Relaxed structures from a DFT study of interstitial H in amorphous InGaZnO4 (cooled at 270 K/ps)

They can include metastable forms and reference structures, such as a clean host or a free molecule. Learned potentials proposed many of the starting structures, and made any amorphous part.

A periodic cell (Ga24HIn24O96Zn24, charge +1), relaxed in HSE06:
169
Lattice="13.0094 0 0 0 13.0094 0 0 0 13.0094" pbc="T T T"
Ga 3.772 0.842 0.011
O 6.83 10.225 0.044
In 0.705 12.063 0.038
O 7.364 2.591 0.082
O 8.847 7.941 0.223
Ga 8.206 11.445 0.353
O 3.302 2.569 0.506
O 3.303 5.988 0.56
Zn 3.814 8.13 0.593
O 11.874 3.546 0.664
O 12.755 10.055 0.696
In 5.365 5.626 0.805
O 11.761 12.602 1.033
O 7.454 5.414 1.131
Zn 10.63 7.4 1.148
O 8.459 0.067 1.202
O 5.547 7.596 1.462
In 7.298 8.819 1.5
O 4.275 12.924 1.52
In 10.9 10.736 1.69
O 0.88 6.967 1.921
O 1.402 12.159 1.937
Ga 10.906 4.218 1.984
O 8.692 10.441 2.023
In 7.329 3.452 2.123
Zn 0.378 8.873 2.06
O 3.542 9.257 2.14
O 5.076 4.099 2.235
O 10.128 5.851 2.16
In 3.13 11.233 2.307
Zn 2.606 6.063 2.432
In 3.094 2.911 2.487
O 9.493 3.088 2.532
O 11.187 8.739 2.461
O 1.152 1.942 2.592
In 12.824 0.266 2.792
Zn 7.93 0.344 3.025
O 6.684 1.84 3.12
Zn 8.524 6.096 3.107
Ga 4.762 8.377 3.329
In 5.143 0.502 3.362
O 2.028 4.429 3.438
O 6.479 9.014 3.417
O 12.137 4.455 3.486
Zn 0.155 6.241 3.561
O 1.052 9.789 3.612
O 11.393 11.61 3.605
O 4.11 6.628 3.653
Ga 0.41 3.136 3.751
Zn 7.52 10.582 3.764
O 6.589 12.198 3.813
O 7.378 4.827 3.94
Zn 5.421 5.078 3.917
O 11.878 1.774 4.032
Ga 10.094 2.201 4.034
O 3.743 11.987 4.12
O 3.64 1.804 4.223
O 8.889 7.743 4.191
Ga 10.677 8.27 4.16
O 9.293 0.614 4.357
O 11.737 6.885 4.683
Zn 2.405 0.301 4.828
Ga 2.05 8.87 4.848
O 0.589 12.799 4.811
O 3.907 9.09 4.945
Ga 10.122 12.083 4.896
O 1.477 7.125 4.984
Zn 10.936 5.15 5.138
In 12.865 10.862 5.087
O 8.785 10.879 5.212
O 9.895 3.405 5.428
Zn 3.185 6.159 5.438
O 11.251 9.509 5.435
O 1.039 2.634 5.473
O 4.642 4.5 5.572
Zn 8.113 4.257 5.693
In 3.109 3.162 5.786
Zn 12.462 1.031 5.898
Ga 8.222 7.357 5.891
In 4.209 11.051 5.933
O 1.364 9.938 6.213
O 9.257 5.879 6.259
O 6.488 6.933 6.288
H 11.253 8.98 6.297
O 11.243 12.449 6.322
Zn 12.978 7.123 6.447
O 6.107 10.318 6.583
O 3.094 12.723 6.568
O 2.16 4.877 6.676
O 12.101 5.206 6.775
Ga 7.943 10.463 6.766
O 6.994 3.514 7.082
In 0.455 3.759 7.192
O 4.061 6.769 7.166
In 5.182 8.483 7.182
O 8.365 8.694 7.193
Zn 10.263 2.97 7.284
In 5.691 5.182 7.303
O 11.399 7.899 7.43
O 12.106 2.204 7.506
O 3.637 9.931 7.641
O 2.853 2.255 7.749
Zn 10.167 12.643 7.923
In 10.61 6.042 8.024
O 1.177 7.707 7.989
Ga 1.677 9.504 8.025
Ga 2.616 0.435 8.134
O 8.642 11.466 8.128
O 9.521 1.465 8.296
In 2.485 6.19 8.393
O 12.989 10.369 8.513
In 7.629 2.238 8.571
O 9.592 4.246 8.645
O 4.329 4.616 8.937
Zn 11.827 8.88 8.954
O 1.31 4.399 9.088
O 6.957 5.845 9.106
In 7.784 7.953 9.063
O 1.063 0.255 9.152
O 6.685 0.543 9.249
Ga 2.977 3.402 9.171
Zn 11.434 1.71 9.347
O 5.732 8.293 9.319
Zn 3.921 10.797 9.411
O 3.738 12.782 9.389
Ga 12.944 11.851 9.549
O 9.44 6.891 9.575
O 11.267 12.748 9.646
O 2.327 9.758 9.808
Ga 8.437 4.917 9.91
O 11.928 5.889 9.86
In 7.685 11.717 9.904
Ga 5.239 0.144 10.295
O 7.327 3.348 10.324
In 5.247 6.153 10.336
O 3.232 6.716 10.295
O 8.012 9.594 10.45
O 5.627 11.262 10.391
Ga 0.038 4.589 10.474
O 12.06 3.043 10.598
O 2.703 2.677 10.787
O 11.147 8.669 10.768
Ga 2.628 8.361 10.943
Zn 1.536 1.101 10.952
Ga 10.771 6.698 11.038
In 6.027 9.304 11.341
O 12.784 11.261 11.311
O 9.208 5.43 11.568
O 5.168 1.3 11.73
Ga 6.173 2.936 11.723
Zn 9.502 9.28 11.672
O 8.091 12.612 11.721
O 6.512 7.018 11.817
O 5.088 4.466 11.922
O 4.094 8.922 11.924
Zn 12.676 9.268 11.919
In 11.054 12.547 11.875
O 12.891 0.921 12.028
O 1.022 4.932 11.974
O 10.169 1.438 12.08
O 1.231 8.142 12.059
O 2.492 12.878 12.173
Ga 11.778 2.398 12.336
In 2.908 4.206 12.275
Ga 8.062 6.342 12.646
Ga 8.479 1.169 12.746
O 11.624 6.829 12.665
O 9.952 10.893 12.672
Zn 0.548 6.54 12.969

A periodic cell (Ga24HIn24O96Zn24, charge +1), relaxed in r2SCAN:
169
Lattice="13.0094 0 0 0 13.0094 0 0 0 13.0094" pbc="T T T"
In 0.671 12.087 0.024
Ga 3.75 0.79 0.062
O 7.342 2.604 0.068
O 6.823 10.211 0.066
O 8.867 7.931 0.188
Ga 8.193 11.437 0.352
O 3.298 2.546 0.495
O 11.876 3.563 0.644
O 3.303 5.998 0.569
Zn 3.789 8.118 0.612
O 12.794 10.091 0.708
In 5.386 5.647 0.776
O 11.725 12.632 0.978
O 7.481 5.422 1.135
Zn 10.642 7.416 1.145
O 8.419 0.064 1.2
O 5.552 7.612 1.479
In 7.332 8.795 1.524
O 4.22 12.84 1.541
In 10.897 10.753 1.683
O 0.876 6.982 1.91
O 1.38 12.277 1.917
Ga 10.896 4.215 1.972
O 8.697 10.44 2.037
In 7.315 3.449 2.127
O 10.135 5.859 2.138
Zn 0.38 8.884 2.073
O 5.081 4.111 2.22
O 3.53 9.21 2.169
Zn 2.602 6.073 2.443
O 11.232 8.742 2.448
In 2.948 11.146 2.418
In 3.095 2.917 2.482
O 9.482 3.093 2.544
O 1.125 1.986 2.566
In 12.776 0.3 2.784
Zn 7.916 0.334 3.04
O 6.655 1.82 3.106
Zn 8.542 6.101 3.1
In 5.111 0.458 3.337
Ga 4.792 8.371 3.335
O 2.041 4.444 3.467
O 12.128 4.486 3.475
Zn 0.111 6.271 3.526
O 6.513 8.993 3.462
O 1.162 9.889 3.551
O 11.384 11.671 3.57
Ga 0.397 3.166 3.742
O 4.116 6.629 3.65
Zn 7.521 10.585 3.774
O 7.388 4.841 3.949
Zn 5.435 5.099 3.9
O 6.58 12.19 3.859
O 11.863 1.811 4.039
Ga 10.069 2.221 4.07
O 3.62 1.791 4.222
O 8.919 7.757 4.162
Ga 10.707 8.357 4.194
O 3.708 11.977 4.151
O 9.284 0.617 4.355
O 11.731 6.902 4.694
Zn 2.383 0.313 4.838
Ga 2.09 8.907 4.82
O 0.578 12.805 4.809
O 1.481 7.169 4.927
Ga 10.125 12.084 4.904
O 3.953 9.093 4.971
Zn 10.917 5.166 5.133
In 12.82 10.867 5.128
O 8.778 10.889 5.217
Zn 3.176 6.176 5.407
O 1.012 2.644 5.469
O 9.922 3.43 5.472
O 4.616 4.53 5.537
O 11.263 9.542 5.452
In 3.083 3.188 5.75
Zn 8.132 4.259 5.706
Ga 8.21 7.382 5.845
Zn 12.454 1.042 5.876
In 4.219 11.081 5.965
O 6.472 6.952 6.244
O 1.403 9.964 6.187
O 9.245 5.906 6.271
O 11.26 12.464 6.325
Zn 13.002 7.132 6.377
O 2.13 4.923 6.64
O 6.118 10.353 6.641
O 3.059 12.74 6.593
H 11.185 8.654 6.691
O 12.095 5.282 6.782
Ga 7.966 10.467 6.785
O 6.935 3.545 7.031
O 4.038 6.79 7.149
In 0.431 3.802 7.167
In 5.182 8.497 7.157
O 8.369 8.685 7.178
In 5.671 5.213 7.267
Zn 10.224 2.871 7.378
O 11.395 7.967 7.432
O 12.108 2.209 7.5
O 2.827 2.28 7.741
O 3.627 9.937 7.667
O 9.222 1.359 7.925
Zn 10.142 12.688 7.915
In 10.563 6.01 8.029
O 1.116 7.722 7.961
Ga 1.679 9.508 7.997
Ga 2.568 0.47 8.143
O 8.693 11.405 8.179
In 7.44 2.139 8.45
In 2.458 6.215 8.376
O 12.985 10.387 8.458
O 9.585 4.22 8.66
O 4.336 4.63 8.915
Zn 11.858 8.909 9.01
O 0.946 0.359 9.141
O 1.312 4.417 9.074
O 6.991 5.82 9.112
In 7.783 7.931 9.057
O 6.533 0.458 9.207
Ga 2.979 3.427 9.162
Zn 12.104 1.581 9.349
O 5.709 8.243 9.324
Zn 3.873 10.759 9.449
O 9.535 7.03 9.547
Ga 12.918 11.828 9.539
O 3.589 12.755 9.457
O 11.273 12.798 9.604
O 11.952 5.94 9.823
O 2.267 9.729 9.816
Ga 8.365 4.755 9.913
In 7.629 11.701 9.892
Ga 5.133 0.095 10.326
O 7.251 3.232 10.272
In 5.237 6.15 10.318
O 3.192 6.689 10.303
O 5.556 11.227 10.422
Ga 0.054 4.641 10.467
O 7.978 9.576 10.463
O 12.118 3.071 10.568
O 2.725 2.685 10.776
O 11.188 8.709 10.796
Zn 1.588 1.127 10.996
Ga 10.764 6.718 11.01
Ga 2.598 8.334 10.957
O 12.749 11.261 11.291
In 6.011 9.27 11.372
O 9.17 5.408 11.492
Ga 6.122 2.888 11.719
Zn 9.494 9.274 11.653
O 8.114 12.613 11.698
O 5.139 1.246 11.764
In 10.987 12.569 11.838
O 5.079 4.449 11.903
O 6.478 6.986 11.856
O 4.065 8.895 11.935
Zn 12.69 9.295 11.941
O 12.877 0.942 11.955
O 1.021 4.953 11.982
O 10.145 1.479 12.087
O 1.21 8.134 12.09
O 2.482 12.856 12.159
Ga 11.761 2.424 12.301
In 2.91 4.216 12.283
Ga 8.077 6.324 12.627
Ga 8.457 1.178 12.744
O 11.593 6.78 12.652
O 9.938 10.878 12.666
Zn 0.517 6.536 12.985

A periodic cell (Ga24HIn24O96Zn24, charge +1), relaxed in HSE06:
169
Lattice="13.0094 0 0 0 13.0094 0 0 0 13.0094" pbc="T T T"
O 6.824 10.217 0.042
In 0.674 12.084 0.044
Ga 3.753 0.804 0.076
O 7.345 2.594 0.059
O 8.842 7.93 0.193
Ga 8.191 11.447 0.34
O 3.283 2.553 0.512
O 11.844 3.561 0.633
O 3.311 5.988 0.561
Zn 3.832 8.146 0.6
O 12.773 10.089 0.707
In 5.373 5.63 0.789
O 11.742 12.625 0.994
O 7.456 5.393 1.098
Zn 10.619 7.405 1.143
O 8.424 0.068 1.183
O 5.564 7.599 1.458
In 7.315 8.815 1.498
O 4.217 12.871 1.565
In 10.891 10.754 1.68
O 0.871 6.981 1.909
O 1.377 12.233 1.934
Ga 10.887 4.208 1.976
O 8.695 10.442 2.011
In 7.319 3.451 2.118
O 10.119 5.846 2.138
Zn 0.364 8.885 2.073
O 5.075 4.104 2.223
O 3.567 9.247 2.153
Zn 2.605 6.076 2.43
O 11.21 8.743 2.445
In 2.985 11.169 2.422
In 3.081 2.909 2.494
O 1.127 1.964 2.584
O 9.48 3.092 2.555
In 12.786 0.282 2.799
Zn 7.92 0.35 3.021
O 6.652 1.831 3.091
Zn 8.553 6.101 3.136
Ga 4.791 8.378 3.331
In 5.121 0.473 3.354
O 2.026 4.44 3.437
O 6.512 8.995 3.426
O 12.123 4.466 3.474
Zn 0.117 6.249 3.523
O 4.123 6.635 3.639
O 1.157 9.865 3.559
O 11.383 11.662 3.57
Ga 0.394 3.15 3.745
Zn 7.522 10.585 3.766
O 6.584 12.195 3.817
O 7.389 4.833 3.944
Zn 5.43 5.081 3.901
O 11.867 1.797 4.04
Ga 10.076 2.215 4.073
O 3.621 1.797 4.231
O 8.927 7.749 4.196
Ga 10.714 8.35 4.194
O 3.722 11.982 4.165
O 9.295 0.61 4.335
O 11.737 6.894 4.686
Ga 2.087 8.897 4.826
O 0.575 12.788 4.82
Zn 2.386 0.301 4.858
O 1.491 7.159 4.93
Ga 10.124 12.078 4.904
O 3.944 9.097 4.956
Zn 10.925 5.161 5.147
In 12.831 10.845 5.097
O 8.768 10.894 5.222
Zn 3.185 6.174 5.405
O 11.28 9.537 5.44
O 1.023 2.656 5.472
O 9.921 3.418 5.475
O 4.612 4.524 5.545
Zn 8.132 4.251 5.708
In 3.09 3.181 5.766
Zn 12.438 1.028 5.88
Ga 8.222 7.377 5.877
In 4.207 11.063 5.969
O 1.395 9.954 6.189
O 9.254 5.899 6.284
O 6.487 6.947 6.278
O 11.23 12.479 6.331
Zn 13.007 7.128 6.377
O 2.143 4.909 6.65
O 6.108 10.34 6.623
O 3.068 12.728 6.61
H 11.191 8.645 6.69
O 12.097 5.281 6.794
Ga 7.955 10.468 6.785
O 6.93 3.55 7.046
O 4.049 6.79 7.145
In 0.433 3.809 7.16
In 5.191 8.493 7.175
O 8.358 8.691 7.195
In 5.667 5.213 7.271
Zn 10.223 2.876 7.391
O 11.397 7.969 7.428
O 12.116 2.222 7.5
O 2.855 2.275 7.749
O 3.63 9.925 7.66
O 1.138 7.709 7.947
Zn 10.122 12.699 7.928
O 9.209 1.377 7.951
In 10.57 6.009 8.039
Ga 1.672 9.497 7.995
Ga 2.582 0.471 8.153
O 8.659 11.42 8.178
In 2.473 6.214 8.366
In 7.423 2.137 8.451
O 12.989 10.384 8.48
O 9.588 4.235 8.668
O 4.333 4.637 8.915
Zn 11.819 8.933 9.004
O 0.957 0.357 9.148
O 1.312 4.418 9.064
O 6.988 5.822 9.125
In 7.788 7.928 9.068
O 6.52 0.466 9.208
Ga 2.976 3.435 9.162
Zn 12.118 1.576 9.345
O 5.727 8.249 9.311
Zn 3.868 10.765 9.439
O 9.554 7.058 9.532
Ga 12.926 11.831 9.547
O 3.591 12.759 9.472
O 11.284 12.793 9.611
O 11.944 5.925 9.834
O 2.273 9.723 9.803
Ga 8.356 4.749 9.91
In 7.616 11.706 9.892
Ga 5.135 0.096 10.335
O 7.247 3.229 10.269
In 5.238 6.154 10.318
O 3.21 6.709 10.276
O 5.558 11.23 10.411
Ga 0.062 4.637 10.466
O 7.974 9.583 10.457
O 12.138 3.063 10.573
O 2.716 2.701 10.777
O 11.18 8.721 10.8
Ga 2.604 8.337 10.948
Zn 1.593 1.125 11.013
Ga 10.761 6.722 11.007
O 12.769 11.277 11.302
In 6.014 9.276 11.353
O 9.15 5.439 11.472
Ga 6.122 2.893 11.721
Zn 9.489 9.293 11.653
O 8.07 12.617 11.691
O 5.128 1.254 11.766
O 6.474 7.005 11.827
O 5.075 4.448 11.906
O 4.074 8.905 11.913
Zn 12.693 9.299 11.939
In 11.022 12.572 11.851
O 12.875 0.941 11.971
O 1.036 4.958 11.971
O 10.149 1.457 12.081
O 1.213 8.138 12.071
O 2.476 12.868 12.195
Ga 11.755 2.42 12.296
In 2.91 4.21 12.294
Ga 8.051 6.332 12.618
O 11.585 6.797 12.646
Ga 8.456 1.17 12.727
O 9.939 10.907 12.654
Zn 0.515 6.544 12.973

A periodic cell (Ga24HIn24O96Zn24, charge +1), relaxed in r2SCAN:
169
Lattice="13.0094 0 0 0 13.0094 0 0 0 13.0094" pbc="T T T"
Ga 3.751 0.773 0.005
O 6.835 10.201 0.048
O 7.321 2.575 0.109
O 8.875 7.925 0.212
Ga 8.221 11.41 0.344
O 3.3 2.523 0.487
O 3.266 6.005 0.57
Zn 3.809 8.12 0.602
O 11.878 3.531 0.655
O 12.791 10.045 0.73
In 5.346 5.627 0.795
O 11.709 12.589 0.98
O 8.406 0.037 1.209
O 7.436 5.415 1.171
Zn 10.647 7.377 1.169
O 5.55 7.594 1.484
In 7.331 8.786 1.506
O 4.241 12.833 1.497
In 10.909 10.692 1.682
O 1.397 12.294 1.869
Ga 10.874 4.194 1.957
O 0.853 6.957 1.954
O 8.701 10.426 2.04
In 7.291 3.43 2.14
Zn 0.389 8.858 2.11
O 5.045 4.094 2.24
O 10.098 5.828 2.154
O 3.564 9.215 2.159
Zn 2.592 6.08 2.448
In 2.956 11.151 2.378
O 1.099 1.996 2.531
In 3.062 2.915 2.466
O 9.459 3.04 2.477
O 11.239 8.681 2.489
In 12.781 0.291 2.738
Zn 7.874 0.273 3.036
O 6.659 1.791 3.129
Zn 8.511 6.075 3.121
In 5.102 0.451 3.311
Ga 4.816 8.362 3.323
O 12.092 4.444 3.47
O 2.023 4.452 3.481
O 6.549 8.957 3.455
O 1.238 9.936 3.513
Zn 0.141 6.211 3.607
O 11.408 11.608 3.558
Ga 0.357 3.135 3.734
O 4.09 6.641 3.67
Zn 7.538 10.566 3.773
Zn 5.385 5.092 3.915
O 6.547 12.151 3.937
O 11.833 1.753 4.024
Ga 10.036 2.15 3.992
O 7.336 4.828 3.958
O 3.709 11.983 4.115
O 3.624 1.813 4.199
O 8.942 7.705 4.218
Ga 10.741 8.244 4.223
O 9.257 0.55 4.339
Zn 2.411 0.334 4.828
O 11.717 6.753 4.794
Ga 2.171 8.967 4.786
O 0.611 12.816 4.755
O 1.451 7.275 4.948
Ga 10.137 12.049 4.852
O 4.021 9.127 4.968
Zn 10.859 5.058 5.146
In 12.876 10.896 5.079
O 8.893 10.742 5.175
O 1.008 2.624 5.432
O 9.779 3.336 5.374
Zn 3.111 6.21 5.424
O 11.651 9.286 5.423
O 4.58 4.568 5.578
In 3.044 3.226 5.718
Zn 8.036 4.188 5.706
Zn 12.492 0.985 5.876
Ga 8.195 7.315 5.881
In 4.347 11.146 5.92
Zn 12.844 7.799 6.218
O 1.416 9.951 6.179
O 9.179 5.82 6.315
O 6.453 6.974 6.339
O 11.287 12.367 6.269
O 2.016 4.955 6.62
O 6.189 10.304 6.618
O 3.143 12.784 6.553
Ga 8.029 10.41 6.751
O 11.683 4.644 6.914
O 6.904 3.488 7.077
Zn 10.431 2.951 7.201
In 0.451 3.674 7.221
O 3.936 6.834 7.161
In 5.124 8.511 7.165
O 8.513 8.643 7.189
In 5.65 5.184 7.32
H 10.575 8.347 7.26
O 12.233 1.999 7.535
O 11.272 7.771 7.62
O 3.659 10.037 7.632
O 2.719 2.323 7.72
Zn 10.226 12.621 7.872
O 0.956 7.857 8.047
Ga 1.726 9.623 8.006
Ga 2.615 0.477 8.118
In 10.481 5.831 8.106
O 8.709 11.442 8.092
O 9.617 1.453 8.201
In 2.31 6.271 8.34
O 13.001 10.366 8.488
In 7.773 2.34 8.589
O 9.377 4.084 8.736
O 4.294 4.645 8.93
In 7.748 7.926 9.036
O 1.276 4.451 9.09
O 6.893 5.853 9.116
Zn 12.213 8.666 9.087
O 1.091 0.203 9.159
Ga 2.947 3.445 9.163
O 6.805 0.595 9.277
Zn 11.423 1.678 9.336
O 5.693 8.314 9.32
O 3.806 12.86 9.337
Zn 3.946 10.871 9.422
Ga 12.928 11.831 9.548
O 9.367 6.81 9.631
O 11.246 12.717 9.643
O 2.356 9.817 9.809
O 11.894 5.88 9.851
In 7.736 11.726 9.867
Ga 8.334 4.921 10.011
O 3.145 6.758 10.233
Ga 5.31 0.197 10.255
In 5.169 6.18 10.334
O 7.238 3.365 10.372
O 8.024 9.576 10.419
O 5.659 11.296 10.379
Ga 0.014 4.581 10.487
O 12.025 3.042 10.572
O 2.671 2.682 10.763
O 11.186 8.592 10.771
Zn 1.53 1.1 10.921
Ga 2.612 8.399 10.94
Ga 10.742 6.656 11.08
In 6.029 9.32 11.327
O 12.741 11.217 11.302
O 9.206 5.373 11.643
Zn 9.518 9.238 11.622
O 5.157 1.278 11.741
O 8.188 12.577 11.714
Ga 6.112 2.924 11.757
O 6.495 6.989 11.835
O 5.03 4.47 11.933
O 4.096 8.892 11.926
In 10.982 12.527 11.853
O 12.874 0.914 11.981
O 0.992 4.931 11.989
O 1.203 8.138 12.039
Zn 12.644 9.263 11.963
O 10.138 1.455 12.078
O 2.485 12.848 12.101
Ga 11.76 2.386 12.319
In 2.875 4.181 12.285
Ga 8.054 6.326 12.682
O 11.626 6.758 12.695
O 9.959 10.812 12.673
Ga 8.456 1.167 12.765
Zn 0.554 6.542 12.995
In 0.685 12.074 12.996

A periodic cell (Ga24HIn24O96Zn24, charge +1), relaxed in HSE06:
169
Lattice="13.0094 0 0 0 13.0094 0 0 0 13.0094" pbc="T T T"
Ga 3.752 0.789 0.022
O 6.837 10.207 0.028
In 0.688 12.079 0.004
O 7.327 2.568 0.099
O 8.85 7.922 0.218
Ga 8.219 11.419 0.331
O 3.284 2.533 0.505
O 11.85 3.529 0.648
O 3.274 5.996 0.562
Zn 3.853 8.149 0.589
O 12.769 10.044 0.731
In 5.33 5.609 0.815
O 11.725 12.585 0.997
O 7.409 5.387 1.137
O 8.412 0.04 1.192
Zn 10.622 7.367 1.168
O 5.563 7.581 1.463
In 7.317 8.805 1.482
O 4.231 12.86 1.521
In 10.903 10.697 1.681
O 1.39 12.253 1.885
Ga 10.868 4.188 1.965
O 0.851 6.96 1.95
O 8.702 10.43 2.016
In 7.298 3.431 2.129
Zn 0.375 8.86 2.109
O 3.603 9.25 2.143
O 5.032 4.088 2.249
O 10.084 5.816 2.155
Zn 2.595 6.084 2.433
In 2.981 11.167 2.392
In 3.051 2.912 2.481
O 9.459 3.04 2.493
O 11.218 8.683 2.485
O 1.104 1.975 2.552
In 12.793 0.276 2.753
Zn 7.881 0.295 3.018
O 6.652 1.803 3.11
Zn 8.518 6.076 3.15
In 5.11 0.462 3.323
Ga 4.817 8.369 3.318
O 6.551 8.956 3.423
O 12.088 4.424 3.473
O 2.005 4.454 3.452
O 1.245 9.917 3.515
Zn 0.151 6.187 3.599
O 11.406 11.597 3.562
Ga 0.358 3.12 3.74
O 4.099 6.647 3.658
Zn 7.536 10.565 3.764
Zn 5.381 5.074 3.922
O 6.556 12.159 3.885
O 11.841 1.741 4.029
Ga 10.048 2.148 3.999
O 7.338 4.819 3.951
O 3.724 11.988 4.13
O 3.625 1.819 4.209
O 8.949 7.698 4.248
Ga 10.746 8.237 4.218
O 9.271 0.546 4.318
Zn 2.415 0.326 4.846
O 11.727 6.75 4.779
Ga 2.169 8.954 4.791
O 0.61 12.8 4.768
O 1.462 7.263 4.949
Ga 10.134 12.045 4.854
O 4.013 9.13 4.952
In 12.886 10.878 5.052
Zn 10.87 5.06 5.162
O 8.875 10.757 5.182
O 1.023 2.636 5.438
O 9.786 3.327 5.381
Zn 3.122 6.205 5.423
O 11.658 9.283 5.41
O 4.579 4.558 5.59
In 3.056 3.214 5.742
Zn 8.042 4.179 5.704
Zn 12.478 0.968 5.884
Ga 8.203 7.31 5.908
In 4.327 11.126 5.929
Zn 12.847 7.794 6.21
O 1.408 9.938 6.178
O 9.187 5.815 6.323
O 11.264 12.373 6.275
O 6.463 6.965 6.364
O 2.031 4.94 6.633
O 6.175 10.296 6.603
O 3.143 12.769 6.57
Ga 8.014 10.413 6.754
O 11.691 4.658 6.927
O 6.909 3.495 7.089
Zn 10.426 2.958 7.213
In 0.449 3.686 7.211
O 3.941 6.838 7.156
In 5.134 8.504 7.179
O 8.498 8.649 7.203
In 5.651 5.18 7.328
H 10.57 8.337 7.259
O 12.233 2.017 7.531
O 11.268 7.767 7.615
O 3.658 10.019 7.625
O 2.752 2.317 7.73
Zn 10.208 12.626 7.885
O 0.964 7.847 8.038
Ga 1.722 9.61 8.004
Ga 2.626 0.478 8.13
In 10.482 5.829 8.116
O 8.68 11.452 8.096
O 9.608 1.463 8.218
In 2.32 6.275 8.329
O 0.001 10.366 8.505
In 7.763 2.336 8.593
O 9.375 4.094 8.737
O 4.296 4.65 8.93
In 7.753 7.927 9.05
O 1.274 4.454 9.079
O 6.888 5.855 9.127
Zn 12.189 8.681 9.075
O 1.102 0.203 9.168
Ga 2.944 3.456 9.162
O 6.792 0.601 9.279
Zn 11.434 1.672 9.335
O 5.713 8.325 9.305
O 3.807 12.858 9.349
Zn 3.944 10.871 9.413
O 9.372 6.821 9.619
Ga 12.938 11.834 9.557
O 11.258 12.713 9.649
O 2.361 9.809 9.796
O 11.88 5.862 9.862
In 7.721 11.732 9.867
Ga 8.325 4.919 10.006
O 3.163 6.774 10.206
Ga 5.309 0.197 10.266
In 5.169 6.18 10.335
O 7.237 3.361 10.368
O 8.022 9.584 10.415
O 5.661 11.298 10.371
Ga 0.02 4.578 10.485
O 12.041 3.034 10.578
O 2.662 2.701 10.763
O 11.182 8.595 10.772
Zn 1.534 1.102 10.935
Ga 2.617 8.399 10.931
Ga 10.736 6.657 11.079
In 6.033 9.325 11.312
O 12.761 11.232 11.314
O 9.182 5.4 11.628
Zn 9.52 9.259 11.613
O 5.148 1.287 11.745
O 8.15 12.582 11.705
Ga 6.114 2.929 11.758
O 6.493 7.013 11.8
O 5.03 4.469 11.939
O 4.103 8.901 11.903
In 11.014 12.531 11.864
O 12.871 0.914 11.996
O 1.005 4.935 11.977
O 1.204 8.139 12.019
Zn 12.649 9.268 11.964
O 10.143 1.434 12.075
O 2.479 12.864 12.135
Ga 11.753 2.383 12.318
In 2.875 4.176 12.295
Ga 8.455 1.159 12.748
Ga 8.024 6.335 12.673
O 11.615 6.772 12.692
O 9.961 10.84 12.66
Zn 0.547 6.547 12.982
